Relaxed structures from a DFT study of these cases:
- iodoethane adsorbed on methylated amorphous SiO2 (a model of SiOCH), with 2.8 Si-CH3 and 1.4 OH per nm²
- the reaction O-H* + EtI → O-C2H5* + HI (EtI = iodoethane) on methylated amorphous SiO2 (a model of SiOCH), with 2.8 Si-CH3 and 1.4 OH per nm²

They can include metastable forms and reference structures, such as a clean host or a free molecule. Learned potentials proposed many of the starting structures, and made any amorphous part.

A slab (C6H25IO56Si29), relaxed in r2SCAN+rVV10 with the first 34 atoms held:
117
Lattice="12.0481 0 0 -0.1842 12.0409 0 0 0 30" pbc="T T F"
H 6.495 8.504 6
H 1.397 2.37 6.221
H 5.891 4.253 6.189
H 11.44 11.547 6.236
O 0.269 11.59 6.618
O 0.771 2.226 6.933
O 8.161 3.645 7.092
H 10.634 4.226 7.212
Si 6.606 3.958 7.436
Si 6.571 8.685 7.449
Si 0.771 0.764 7.654
O 7.192 10.182 7.744
H 2.94 4.14 7.884
Si 9.444 3.98 8.027
O 5.941 2.668 8.148
O 7.549 7.546 8.092
O 5.076 8.57 8.086
O 2.237 0.405 8.21
O 6.488 5.182 8.481
O 9.145 0.083 8.704
O 11.695 0.874 8.784
O 9.067 5.368 8.81
O 3.884 10.753 8.875
O 9.703 2.679 8.951
Si 7.654 6.183 8.968
Si 7.948 10.878 9
Si 3.326 0.06 9.346
Si 10.2 1.178 9.301
Si 4.285 9.267 9.312
O 8.806 9.659 9.647
O 2.968 8.441 9.835
O 6.863 11.426 10.101
O 5.329 9.28 10.562
O 2.308 11.819 10.685
Si 3.015 4.301 9.329
O 3.015 5.894 9.474
O 4.474 1.163 9.663
Si 5.367 2.515 9.671
O 4.378 3.742 9.993
O 1.792 3.602 10.137
O 7.302 6.464 10.516
Si 2.848 7.026 10.585
O 6.534 2.635 10.813
O 10.328 1.089 10.903
Si 9.201 9.479 11.214
O 1.409 6.787 11.298
O 11.717 3.273 11.536
O 10.679 10.021 11.486
Si 1.287 3.32 11.649
O 4.13 7.039 11.593
O 9.012 7.966 11.72
Si 7.095 11.469 11.715
Si 10.469 2.331 11.932
O 9.042 3.155 11.883
Si 4.963 8.412 11.923
O 7.936 0.851 12.049
Si 7.577 2.413 12.04
Si 7.663 7.095 11.954
Si 2.001 0.289 12.129
O 8.178 10.354 12.097
O 1.948 1.927 12.196
O 0.318 11.817 12.331
O 6.402 7.975 12.519
O 1.7 4.564 12.637
O 5.869 11.276 12.75
Si 1.17 6.115 12.764
Si 11.437 10.592 12.792
O 3.97 9.267 12.864
O 7.973 5.97 13.045
O 0.278 9.338 13.284
O 2.742 11.639 13.265
O 10.787 1.809 13.414
O 11.719 6.098 13.382
O 7.063 2.75 13.542
H 9.217 3.918 13.726
O 1.947 7.167 13.747
O 10.424 11.239 13.896
Si 3.353 10.295 13.963
H 2.867 2.603 14.168
Si 1.143 8.474 14.353
Si 5.972 11.246 14.417
Si 10.332 0.7 14.51
H 4.331 4.633 14.461
O 9.16 4.291 14.616
Si 8.505 5.79 14.578
H 7.045 9.109 14.724
H 8.277 10.363 14.716
O 8.773 0.982 14.798
O 6.231 0.729 14.941
Si 7.399 1.856 14.91
H 4.415 2.165 14.917
O 9.717 6.832 14.922
O 2.264 9.507 14.879
C 3.512 2.759 15.023
Si 11.302 6.479 14.952
O 4.533 10.723 14.95
C 7.274 10.123 15.055
C 3.766 4.216 15.302
H 2.84 4.784 15.386
O 0.078 7.843 15.39
H 6.252 5.531 15.512
H 11.375 4.173 15.816
C 7.152 6.082 15.781
H 6.906 7.145 15.797
O 11.109 0.908 15.901
H 0.018 1.039 15.927
C 11.764 5.142 16.124
H 7.254 10.141 16.147
H 4.339 4.367 16.216
H 0.802 5.072 16.217
C 7.292 2.763 16.497
H 6.425 3.422 16.534
I 2.472 1.77 16.656
H 8.187 3.341 16.705
H 7.445 5.797 16.792
H 11.375 5.367 17.12
H 7.167 2.013 17.281

A slab (C6H25IO56Si29), relaxed in r2SCAN+rVV10 with the first 34 atoms held:
117
Lattice="12.0481 0 0 -0.1842 12.0409 0 0 0 30" pbc="T T F"
H 6.495 8.504 6
H 1.397 2.37 6.221
H 5.891 4.253 6.189
H 11.44 11.547 6.236
O 0.269 11.59 6.618
O 0.771 2.226 6.933
O 8.161 3.645 7.092
H 10.634 4.226 7.212
Si 6.606 3.958 7.436
Si 6.571 8.685 7.449
Si 0.771 0.764 7.654
O 7.192 10.182 7.744
H 2.94 4.14 7.884
Si 9.444 3.98 8.027
O 5.941 2.668 8.148
O 7.549 7.546 8.092
O 5.076 8.57 8.086
O 2.237 0.405 8.21
O 6.488 5.182 8.481
O 9.145 0.083 8.704
O 11.695 0.874 8.784
O 9.067 5.368 8.81
O 3.884 10.753 8.875
O 9.703 2.679 8.951
Si 7.654 6.183 8.968
Si 7.948 10.878 9
Si 3.326 0.06 9.346
Si 10.2 1.178 9.301
Si 4.285 9.267 9.312
O 8.806 9.659 9.647
O 2.968 8.441 9.835
O 6.863 11.426 10.101
O 5.329 9.28 10.562
O 2.308 11.819 10.685
Si 3.016 4.301 9.329
O 3.015 5.895 9.475
O 4.473 1.164 9.663
Si 5.367 2.515 9.671
O 4.379 3.743 9.993
O 1.794 3.601 10.136
O 7.301 6.464 10.515
Si 2.847 7.026 10.586
O 6.532 2.633 10.816
O 10.327 1.088 10.903
Si 9.2 9.479 11.214
O 1.406 6.789 11.297
O 11.717 3.272 11.529
O 10.678 10.023 11.486
Si 1.286 3.32 11.648
O 4.13 7.039 11.593
O 9.012 7.966 11.719
Si 7.094 11.469 11.715
Si 10.468 2.332 11.929
O 9.04 3.155 11.878
Si 4.963 8.411 11.922
Si 7.578 2.413 12.041
Si 7.664 7.094 11.953
Si 2.001 0.29 12.129
O 7.936 0.85 12.054
O 8.176 10.352 12.097
O 1.948 1.929 12.197
O 0.317 11.821 12.331
O 6.402 7.973 12.518
O 1.695 4.567 12.635
O 5.868 11.274 12.748
Si 1.165 6.118 12.762
Si 11.434 10.597 12.792
O 3.97 9.266 12.864
O 7.976 5.965 13.04
O 0.275 9.342 13.285
O 2.743 11.638 13.263
O 10.786 1.816 13.411
O 11.715 6.102 13.381
O 7.071 2.753 13.546
H 9.229 3.914 13.734
O 1.942 7.17 13.746
O 10.42 11.245 13.893
Si 3.353 10.295 13.962
H 2.971 2.623 14.11
H 4.269 4.751 14.43
Si 1.14 8.478 14.352
Si 5.973 11.243 14.415
Si 10.339 0.707 14.51
O 9.175 4.297 14.619
Si 8.506 5.789 14.573
H 7.068 9.11 14.693
H 8.283 10.381 14.736
O 8.783 0.992 14.813
O 6.239 0.726 14.939
Si 7.402 1.857 14.914
H 4.504 2.288 14.935
O 9.711 6.84 14.917
O 2.263 9.509 14.878
O 4.534 10.722 14.95
C 3.564 2.829 14.992
Si 11.296 6.484 14.951
C 7.276 10.12 15.051
C 3.716 4.301 15.263
H 2.752 4.804 15.323
O 0.073 7.848 15.389
H 6.277 5.45 15.52
H 6.83 7.112 15.727
H 11.467 4.161 15.756
C 7.14 6.066 15.765
O 11.135 0.91 15.892
H 0.04 1.067 15.897
C 11.753 5.145 16.125
H 7.237 10.113 16.143
H 4.259 4.497 16.188
H 0.78 5.153 16.317
C 7.272 2.761 16.501
I 2.51 1.797 16.589
H 6.35 3.34 16.564
H 8.12 3.414 16.687
H 7.443 5.848 16.79
H 11.257 5.302 17.086
H 7.235 2.004 17.288

A slab (C6H25IO56Si29), relaxed in r2SCAN+rVV10 with the first 34 atoms held:
117
Lattice="12.0481 0 0 -0.1842 12.0409 0 0 0 30" pbc="T T F"
H 6.495 8.504 6
H 1.397 2.37 6.221
H 5.891 4.253 6.189
H 11.44 11.547 6.236
O 0.269 11.59 6.618
O 0.771 2.226 6.933
O 8.161 3.645 7.092
H 10.634 4.226 7.212
Si 6.606 3.958 7.436
Si 6.571 8.685 7.449
Si 0.771 0.764 7.654
O 7.192 10.182 7.744
H 2.94 4.14 7.884
Si 9.444 3.98 8.027
O 5.941 2.668 8.148
O 7.549 7.546 8.092
O 5.076 8.57 8.086
O 2.237 0.405 8.21
O 6.488 5.182 8.481
O 9.145 0.083 8.704
O 11.695 0.874 8.784
O 9.067 5.368 8.81
O 3.884 10.753 8.875
O 9.703 2.679 8.951
Si 7.654 6.183 8.968
Si 7.948 10.878 9
Si 3.326 0.06 9.346
Si 10.2 1.178 9.301
Si 4.285 9.267 9.312
O 8.806 9.659 9.647
O 2.968 8.441 9.835
O 6.863 11.426 10.101
O 5.329 9.28 10.562
O 2.308 11.819 10.685
Si 3.016 4.3 9.33
O 3.01 5.894 9.475
O 4.473 1.164 9.663
Si 5.367 2.515 9.671
O 4.383 3.745 9.99
O 1.8 3.594 10.142
O 7.301 6.466 10.514
Si 2.848 7.026 10.587
O 6.534 2.628 10.815
O 10.327 1.088 10.903
Si 9.2 9.479 11.213
O 1.412 6.789 11.306
O 11.727 3.264 11.541
O 10.681 10.018 11.481
O 4.135 7.038 11.588
Si 1.298 3.318 11.658
O 9.014 7.966 11.719
Si 7.096 11.473 11.714
Si 10.468 2.335 11.925
O 9.043 3.16 11.867
Si 4.969 8.406 11.921
Si 7.582 2.417 12.039
Si 7.668 7.092 11.951
Si 1.999 0.292 12.127
O 7.942 0.852 12.059
O 8.177 10.355 12.096
O 1.96 1.926 12.206
O 0.312 11.825 12.329
O 6.409 7.973 12.519
O 1.697 4.566 12.638
O 5.866 11.288 12.748
Si 1.179 6.116 12.774
Si 11.441 10.592 12.783
O 3.984 9.261 12.872
O 7.987 5.96 13.031
O 0.284 9.346 13.286
O 2.733 11.625 13.26
O 10.763 1.812 13.413
O 11.724 6.104 13.39
O 7.088 2.762 13.545
H 9.221 3.915 13.726
O 1.948 7.179 13.75
O 10.411 11.228 13.882
Si 3.355 10.289 13.959
Si 1.145 8.479 14.357
Si 5.964 11.267 14.414
Si 10.325 0.681 14.487
H 3.474 1.829 14.579
O 9.188 4.3 14.613
Si 8.505 5.789 14.568
H 7.026 9.125 14.73
H 8.266 10.37 14.699
O 8.785 1.007 14.836
O 6.226 0.749 14.942
Si 7.393 1.875 14.918
O 9.707 6.846 14.915
O 2.268 9.511 14.886
O 4.525 10.745 14.95
H 1.824 2.341 15.006
Si 11.293 6.494 14.951
C 7.264 10.14 15.051
C 2.829 2.168 15.384
O 0.071 7.856 15.392
H 6.273 5.423 15.478
H 11.416 4.185 15.738
C 7.124 6.051 15.744
H 6.802 7.093 15.699
O 11.265 0.773 15.806
I 3.573 4.161 15.829
C 11.733 5.151 16.129
H 7.257 10.165 16.143
H 2.443 0.295 16.312
H 0.763 5.134 16.298
H 11.119 1.509 16.403
C 7.315 2.765 16.517
C 2.867 1.266 16.588
H 6.413 3.37 16.602
H 8.186 3.389 16.694
H 7.409 5.835 16.774
H 3.888 1.103 16.931
H 11.244 5.313 17.092
H 7.267 1.996 17.294
H 2.277 1.668 17.412

A slab (C6H25IO56Si29), relaxed in r2SCAN+rVV10 with the first 34 atoms held:
117
Lattice="12.0481 0 0 -0.1842 12.0409 0 0 0 30" pbc="T T F"
H 6.495 8.504 6
H 1.397 2.37 6.221
H 5.891 4.253 6.189
H 11.44 11.547 6.236
O 0.269 11.59 6.618
O 0.771 2.226 6.933
O 8.161 3.645 7.092
H 10.634 4.226 7.212
Si 6.606 3.958 7.436
Si 6.571 8.685 7.449
Si 0.771 0.764 7.654
O 7.192 10.182 7.744
H 2.94 4.14 7.884
Si 9.444 3.98 8.027
O 5.941 2.668 8.148
O 7.549 7.546 8.092
O 5.076 8.57 8.086
O 2.237 0.405 8.21
O 6.488 5.182 8.481
O 9.145 0.083 8.704
O 11.695 0.874 8.784
O 9.067 5.368 8.81
O 3.884 10.753 8.875
O 9.703 2.679 8.951
Si 7.654 6.183 8.968
Si 7.948 10.878 9
Si 3.326 0.06 9.346
Si 10.2 1.178 9.301
Si 4.285 9.267 9.312
O 8.806 9.659 9.647
O 2.968 8.441 9.835
O 6.863 11.426 10.101
O 5.329 9.28 10.562
O 2.308 11.819 10.685
Si 3.018 4.3 9.331
O 3.019 5.894 9.471
O 4.473 1.163 9.663
Si 5.369 2.513 9.672
O 4.385 3.743 9.992
O 1.803 3.604 10.152
O 7.303 6.463 10.515
Si 2.851 7.025 10.583
O 6.534 2.618 10.818
O 10.326 1.088 10.904
Si 9.204 9.475 11.209
O 1.408 6.791 11.289
O 11.723 3.265 11.539
O 10.687 10.016 11.461
O 4.134 7.036 11.588
Si 1.294 3.321 11.665
O 9.019 7.962 11.718
Si 7.098 11.465 11.715
Si 10.467 2.333 11.929
O 9.039 3.154 11.872
Si 4.97 8.404 11.92
Si 7.581 2.406 12.044
Si 7.673 7.089 11.952
Si 1.999 0.296 12.128
O 7.944 0.842 12.068
O 8.177 10.344 12.093
O 1.96 1.931 12.211
O 0.31 11.834 12.328
O 6.41 7.966 12.517
O 1.679 4.578 12.648
O 5.869 11.273 12.747
Si 1.153 6.129 12.755
Si 11.431 10.6 12.769
O 3.983 9.258 12.87
O 7.994 5.957 13.033
O 0.282 9.36 13.276
O 2.737 11.626 13.258
O 10.765 1.819 13.418
O 11.691 6.137 13.351
O 7.08 2.747 13.549
H 9.219 3.895 13.747
O 1.927 7.177 13.744
O 10.373 11.229 13.84
Si 3.354 10.288 13.956
Si 1.132 8.488 14.348
H 3.822 2.139 14.386
Si 5.973 11.243 14.413
Si 10.341 0.676 14.489
O 9.162 4.28 14.631
Si 8.493 5.774 14.576
H 7.054 9.101 14.698
H 8.276 10.365 14.723
O 6.254 0.72 14.946
O 8.811 1.028 14.87
Si 7.402 1.864 14.925
H 2.531 3.234 14.898
Si 11.291 6.497 14.931
O 9.699 6.816 14.945
O 2.263 9.51 14.878
O 4.527 10.736 14.948
C 7.269 10.112 15.047
C 3.305 2.556 15.256
H 6.22 5.47 15.433
O 0.049 7.869 15.375
H 1.94 0.88 15.555
H 11.443 4.179 15.722
C 7.093 6.052 15.73
H 6.814 7.108 15.708
O 11.329 0.675 15.762
H 4.029 3.131 15.833
C 2.73 1.423 16.066
H 0.872 5.092 16.081
C 11.829 5.143 16.051
H 7.239 10.113 16.139
H 3.485 0.73 16.425
H 11.44 1.425 16.354
C 7.252 2.774 16.51
H 6.354 3.39 16.543
H 8.115 3.398 16.722
H 7.348 5.801 16.759
H 11.49 5.32 17.074
H 7.16 2.022 17.297
I 1.755 2.145 17.874

A slab (C6H25IO56Si29), relaxed in r2SCAN+rVV10 with the first 34 atoms held:
117
Lattice="12.0481 0 0 -0.1842 12.0409 0 0 0 30" pbc="T T F"
H 6.495 8.504 6
H 1.397 2.37 6.221
H 5.891 4.253 6.189
H 11.44 11.547 6.236
O 0.269 11.59 6.618
O 0.771 2.226 6.933
O 8.161 3.645 7.092
H 10.634 4.226 7.212
Si 6.606 3.958 7.436
Si 6.571 8.685 7.449
Si 0.771 0.764 7.654
O 7.192 10.182 7.744
H 2.94 4.14 7.884
Si 9.444 3.98 8.027
O 5.941 2.668 8.148
O 7.549 7.546 8.092
O 5.076 8.57 8.086
O 2.237 0.405 8.21
O 6.488 5.182 8.481
O 9.145 0.083 8.704
O 11.695 0.874 8.784
O 9.067 5.368 8.81
O 3.884 10.753 8.875
O 9.703 2.679 8.951
Si 7.654 6.183 8.968
Si 7.948 10.878 9
Si 3.326 0.06 9.346
Si 10.2 1.178 9.301
Si 4.285 9.267 9.312
O 8.806 9.659 9.647
O 2.968 8.441 9.835
O 6.863 11.426 10.101
O 5.329 9.28 10.562
O 2.308 11.819 10.685
Si 3.019 4.304 9.329
O 3.02 5.899 9.464
O 4.473 1.163 9.662
Si 5.367 2.514 9.671
O 4.383 3.745 9.99
O 1.8 3.618 10.15
O 7.306 6.466 10.514
Si 2.85 7.023 10.582
O 6.533 2.623 10.816
O 10.326 1.09 10.903
Si 9.201 9.483 11.214
O 1.411 6.784 11.295
O 11.724 3.27 11.531
O 10.673 10.044 11.488
O 4.136 7.032 11.584
Si 1.295 3.323 11.661
O 9.024 7.967 11.718
Si 7.093 11.468 11.714
Si 10.467 2.34 11.922
O 9.037 3.158 11.868
Si 7.679 7.091 11.95
Si 4.974 8.398 11.918
Si 7.579 2.409 12.041
Si 2.006 0.3 12.129
O 7.94 0.844 12.061
O 8.167 10.345 12.098
O 1.966 1.934 12.194
O 0.314 11.847 12.338
O 6.414 7.964 12.516
O 1.678 4.571 12.657
O 5.861 11.277 12.745
Si 1.154 6.122 12.763
Si 11.43 10.622 12.792
O 3.989 9.244 12.877
O 8 5.957 13.028
O 2.739 11.609 13.247
O 0.275 9.37 13.284
O 10.766 1.835 13.414
O 11.694 6.127 13.369
O 7.079 2.744 13.547
O 1.924 7.18 13.744
H 9.225 3.892 13.751
O 10.41 11.262 13.895
Si 3.355 10.28 13.951
Si 1.126 8.488 14.347
Si 5.967 11.242 14.407
Si 10.337 0.725 14.514
O 9.162 4.281 14.634
Si 8.491 5.772 14.572
H 7.056 9.102 14.695
H 8.271 10.373 14.716
O 8.786 1.005 14.852
Si 7.39 1.859 14.92
Si 11.284 6.496 14.943
O 9.692 6.821 14.945
O 2.262 9.505 14.88
O 6.237 0.716 14.951
C 7.267 10.115 15.041
O 4.524 10.728 14.952
H 6.219 5.441 15.426
O 0.045 7.872 15.379
I 2.611 2.369 15.718
C 7.081 6.043 15.718
H 6.784 7.093 15.682
H 0.061 1.214 15.808
H 11.406 4.194 15.812
O 11.188 0.928 15.871
H 0.841 5.109 16.142
C 11.799 5.167 16.102
H 7.239 10.118 16.134
C 7.226 2.768 16.505
H 6.301 3.345 16.537
H 4.399 0.659 16.647
H 8.067 3.423 16.71
H 2.092 11.352 16.735
H 7.337 5.808 16.752
H 11.45 5.391 17.113
C 3.519 1.025 17.167
H 7.173 2.013 17.293
C 2.388 11.97 17.582
H 3.805 1.679 17.987
H 1.674 0.325 18.057
H 2.897 11.321 18.301

A slab (C6H25IO56Si29), relaxed in r2SCAN+rVV10 with the first 34 atoms held:
117
Lattice="12.0481 0 0 -0.1842 12.0409 0 0 0 30" pbc="T T F"
H 6.495 8.504 6
H 1.397 2.37 6.221
H 5.891 4.253 6.189
H 11.44 11.547 6.236
O 0.269 11.59 6.618
O 0.771 2.226 6.933
O 8.161 3.645 7.092
H 10.634 4.226 7.212
Si 6.606 3.958 7.436
Si 6.571 8.685 7.449
Si 0.771 0.764 7.654
O 7.192 10.182 7.744
H 2.94 4.14 7.884
Si 9.444 3.98 8.027
O 5.941 2.668 8.148
O 7.549 7.546 8.092
O 5.076 8.57 8.086
O 2.237 0.405 8.21
O 6.488 5.182 8.481
O 9.145 0.083 8.704
O 11.695 0.874 8.784
O 9.067 5.368 8.81
O 3.884 10.753 8.875
O 9.703 2.679 8.951
Si 7.654 6.183 8.968
Si 7.948 10.878 9
Si 3.326 0.06 9.346
Si 10.2 1.178 9.301
Si 4.285 9.267 9.312
O 8.806 9.659 9.647
O 2.968 8.441 9.835
O 6.863 11.426 10.101
O 5.329 9.28 10.562
O 2.308 11.819 10.685
Si 3.017 4.302 9.33
O 3.011 5.896 9.476
O 4.473 1.164 9.664
Si 5.368 2.516 9.672
O 4.384 3.746 9.99
O 1.801 3.597 10.141
O 7.3 6.467 10.514
Si 2.848 7.026 10.589
O 6.533 2.629 10.819
O 10.332 1.09 10.903
Si 9.199 9.478 11.212
O 1.414 6.789 11.312
O 11.728 3.271 11.537
O 10.682 10.016 11.474
O 4.134 7.04 11.59
Si 1.299 3.321 11.657
O 9.014 7.965 11.719
Si 7.098 11.474 11.714
Si 10.472 2.34 11.922
O 9.046 3.162 11.865
Si 4.969 8.407 11.922
O 7.949 0.852 12.048
Si 7.586 2.416 12.04
Si 7.667 7.092 11.951
Si 1.997 0.295 12.125
O 8.178 10.354 12.097
O 1.958 1.928 12.202
O 0.31 11.827 12.325
O 6.409 7.976 12.518
O 1.702 4.565 12.642
Si 1.182 6.113 12.78
Si 11.445 10.586 12.774
O 5.871 11.295 12.752
O 3.985 9.266 12.873
O 7.982 5.962 13.032
O 0.297 9.344 13.269
O 2.73 11.629 13.261
O 10.774 1.817 13.409
O 11.73 6.103 13.4
O 7.101 2.75 13.551
H 9.235 3.925 13.722
O 1.954 7.177 13.755
O 10.418 11.213 13.884
Si 3.355 10.294 13.958
Si 1.148 8.479 14.349
Si 5.966 11.267 14.418
Si 10.343 0.683 14.474
H 3.46 1.865 14.582
O 9.197 4.309 14.608
Si 8.509 5.793 14.568
H 7.03 9.117 14.694
H 8.263 10.369 14.733
O 8.795 0.967 14.815
Si 7.418 1.86 14.922
O 9.706 6.857 14.91
O 2.264 9.518 14.885
O 6.24 0.744 14.958
H 1.807 2.407 14.972
Si 11.291 6.499 14.959
O 4.522 10.753 14.95
C 7.254 10.123 15.052
C 2.793 2.189 15.375
O 0.065 7.873 15.385
H 6.271 5.439 15.475
C 7.132 6.051 15.749
H 6.823 7.099 15.724
O 11.299 0.912 15.766
H 11.399 4.202 15.828
I 3.577 4.138 15.93
H 7.217 10.114 16.145
H 2.354 0.28 16.194
C 11.734 5.184 16.16
H 0.767 5.16 16.308
H 11.451 0.174 16.358
C 2.758 1.237 16.541
C 7.371 2.754 16.517
H 6.492 3.391 16.597
H 8.269 3.342 16.689
H 7.418 5.812 16.773
H 3.756 1.051 16.937
H 11.274 5.393 17.13
H 2.118 1.606 17.342
H 7.296 1.992 17.298

A slab (C6H24O56Si29), relaxed in r2SCAN+rVV10 with the first 34 atoms held:
115
Lattice="12.0481 0 0 -0.1842 12.0409 0 0 0 30" pbc="T T F"
H 6.495 8.504 6
H 1.397 2.37 6.221
H 5.891 4.253 6.189
H 11.44 11.547 6.236
O 0.269 11.59 6.618
O 0.771 2.226 6.933
O 8.161 3.645 7.092
H 10.634 4.226 7.212
Si 6.606 3.958 7.436
Si 6.571 8.685 7.449
Si 0.771 0.764 7.654
O 7.192 10.182 7.744
H 2.94 4.14 7.884
Si 9.444 3.98 8.027
O 5.941 2.668 8.148
O 7.549 7.546 8.092
O 5.076 8.57 8.086
O 2.237 0.405 8.21
O 6.488 5.182 8.481
O 9.145 0.083 8.704
O 11.695 0.874 8.784
O 9.067 5.368 8.81
O 3.884 10.753 8.875
O 9.703 2.679 8.951
Si 7.654 6.183 8.968
Si 7.948 10.878 9
Si 3.326 0.06 9.346
Si 10.2 1.178 9.301
Si 4.285 9.267 9.312
O 8.806 9.659 9.647
O 2.968 8.441 9.835
O 6.863 11.426 10.101
O 5.329 9.28 10.562
O 2.308 11.819 10.685
Si 3.016 4.299 9.331
O 3.016 5.894 9.468
O 4.473 1.163 9.662
Si 5.368 2.514 9.67
O 4.383 3.744 9.991
O 1.8 3.603 10.15
O 7.306 6.465 10.516
Si 2.851 7.023 10.58
O 6.538 2.627 10.808
O 10.324 1.084 10.904
Si 9.202 9.481 11.212
O 1.408 6.789 11.288
O 11.728 3.253 11.546
O 10.682 10.028 11.473
O 4.136 7.033 11.584
Si 1.298 3.317 11.665
O 9.02 7.969 11.72
Si 7.092 11.467 11.715
Si 10.467 2.326 11.933
O 9.043 3.152 11.874
Si 4.97 8.402 11.919
Si 7.578 2.413 12.038
Si 7.675 7.092 11.952
Si 2.006 0.295 12.131
O 7.931 0.847 12.067
O 8.178 10.353 12.096
O 1.971 1.93 12.211
O 0.314 11.839 12.334
O 6.41 7.966 12.517
O 1.683 4.574 12.647
O 5.862 11.266 12.743
Si 1.155 6.123 12.753
Si 11.431 10.609 12.779
O 3.977 9.25 12.869
O 8.002 5.962 13.032
O 0.276 9.363 13.286
O 2.732 11.617 13.262
O 10.762 1.809 13.422
O 11.695 6.13 13.354
O 7.068 2.765 13.537
O 1.928 7.173 13.741
H 9.217 3.889 13.751
O 10.398 11.241 13.874
Si 3.354 10.28 13.957
Si 1.132 8.48 14.346
Si 5.962 11.253 14.41
Si 10.307 0.693 14.51
O 9.162 4.28 14.633
Si 8.497 5.774 14.575
H 7.056 9.122 14.713
H 8.273 10.389 14.723
O 8.768 1.024 14.845
H 1.336 1.922 14.845
O 6.217 0.736 14.924
Si 7.369 1.875 14.911
Si 11.296 6.484 14.934
O 2.263 9.501 14.882
O 4.526 10.721 14.95
O 9.706 6.811 14.954
C 7.269 10.137 15.052
H 6.225 5.467 15.429
O 0.056 7.858 15.38
H 0.474 11.59 15.407
H 11.44 4.165 15.741
C 7.093 6.059 15.722
H 6.809 7.113 15.685
O 11.14 0.835 15.88
C 1.423 1.517 15.855
H 2.446 1.155 15.988
C 0.439 0.391 16.074
H 0.879 5.08 16.069
C 11.835 5.131 16.056
H 7.242 10.148 16.145
C 7.214 2.781 16.496
H 6.29 3.359 16.535
H 1.241 2.326 16.564
H 8.057 3.433 16.698
H 7.347 5.822 16.756
H 0.499 0.013 17.096
H 11.504 5.323 17.079
H 7.161 2.024 17.282

A slab (C6H25IO56Si29), relaxed in r2SCAN+rVV10 with the first 34 atoms held:
117
Lattice="12.0481 0 0 -0.1842 12.0409 0 0 0 30" pbc="T T F"
H 6.495 8.504 6
H 1.397 2.37 6.221
H 5.891 4.253 6.189
H 11.44 11.547 6.235
O 0.269 11.591 6.618
O 0.771 2.226 6.933
O 8.161 3.645 7.092
H 10.633 4.226 7.212
Si 6.606 3.958 7.436
Si 6.571 8.685 7.449
Si 0.771 0.764 7.654
O 7.192 10.182 7.744
H 2.94 4.14 7.884
Si 9.444 3.98 8.027
O 5.941 2.668 8.148
O 7.549 7.546 8.092
O 5.076 8.57 8.086
O 2.237 0.405 8.21
O 6.488 5.182 8.481
O 9.145 0.083 8.704
O 11.695 0.874 8.784
O 9.067 5.368 8.81
O 3.884 10.753 8.875
O 9.703 2.679 8.951
Si 7.654 6.183 8.968
Si 7.948 10.878 9.001
Si 3.326 0.06 9.346
Si 10.2 1.178 9.301
Si 4.285 9.267 9.312
O 8.806 9.659 9.647
O 2.968 8.441 9.835
O 6.863 11.426 10.101
O 5.329 9.28 10.562
O 2.308 11.819 10.685
Si 3.013 4.301 9.329
O 3.018 5.895 9.468
O 4.474 1.163 9.664
Si 5.366 2.516 9.669
O 4.377 3.742 9.992
O 1.793 3.607 10.145
O 7.304 6.467 10.516
Si 2.852 7.024 10.581
O 6.536 2.645 10.807
O 10.327 1.086 10.904
Si 9.201 9.485 11.215
O 1.411 6.784 11.29
O 10.68 10.028 11.485
O 11.724 3.257 11.551
O 4.135 7.036 11.587
Si 1.293 3.315 11.659
O 9.014 7.972 11.722
Si 7.092 11.473 11.715
Si 10.469 2.321 11.941
O 9.046 3.152 11.889
Si 4.965 8.408 11.921
O 7.93 0.857 12.039
Si 7.575 2.42 12.036
Si 7.669 7.097 11.953
Si 2.005 0.29 12.13
O 8.178 10.36 12.098
O 1.965 1.926 12.203
O 0.32 11.823 12.334
O 6.405 7.972 12.52
O 1.691 4.565 12.647
Si 1.16 6.116 12.753
Si 11.442 10.594 12.79
O 5.867 11.282 12.751
O 3.97 9.26 12.863
O 7.991 5.967 13.036
O 0.286 9.338 13.275
O 2.744 11.629 13.263
O 10.779 1.793 13.424
O 11.7 6.12 13.351
O 7.054 2.761 13.535
H 9.204 3.899 13.723
O 1.938 7.158 13.745
O 10.435 11.227 13.907
Si 3.352 10.285 13.963
Si 1.14 8.469 14.348
Si 5.959 11.268 14.42
Si 10.302 0.683 14.511
H 3.486 1.979 14.524
O 9.158 4.276 14.612
Si 8.498 5.772 14.574
O 8.733 0.957 14.75
H 8.269 10.379 14.712
H 1.924 2.791 14.795
H 7.026 9.136 14.76
O 6.184 0.758 14.935
Si 7.378 1.858 14.898
H 3.819 4.438 14.943
Si 11.301 6.472 14.932
O 9.712 6.803 14.95
O 2.263 9.496 14.879
O 4.531 10.713 14.95
C 7.267 10.155 15.067
C 2.889 2.549 15.231
H 6.226 5.489 15.448
O 0.064 7.841 15.379
C 7.108 6.062 15.738
H 6.839 7.12 15.719
C 3.611 3.753 15.773
H 11.414 4.15 15.751
O 11.015 0.907 15.933
H 0.881 5.038 16.021
C 11.838 5.109 16.045
H 11.967 0.799 16.065
H 4.557 3.469 16.232
H 7.261 10.194 16.159
C 7.376 2.745 16.503
H 3.02 4.286 16.517
H 6.643 3.545 16.557
H 8.358 3.159 16.722
I 2.421 1.11 16.789
H 7.372 5.809 16.765
H 11.551 5.312 17.079
H 7.126 2.01 17.272
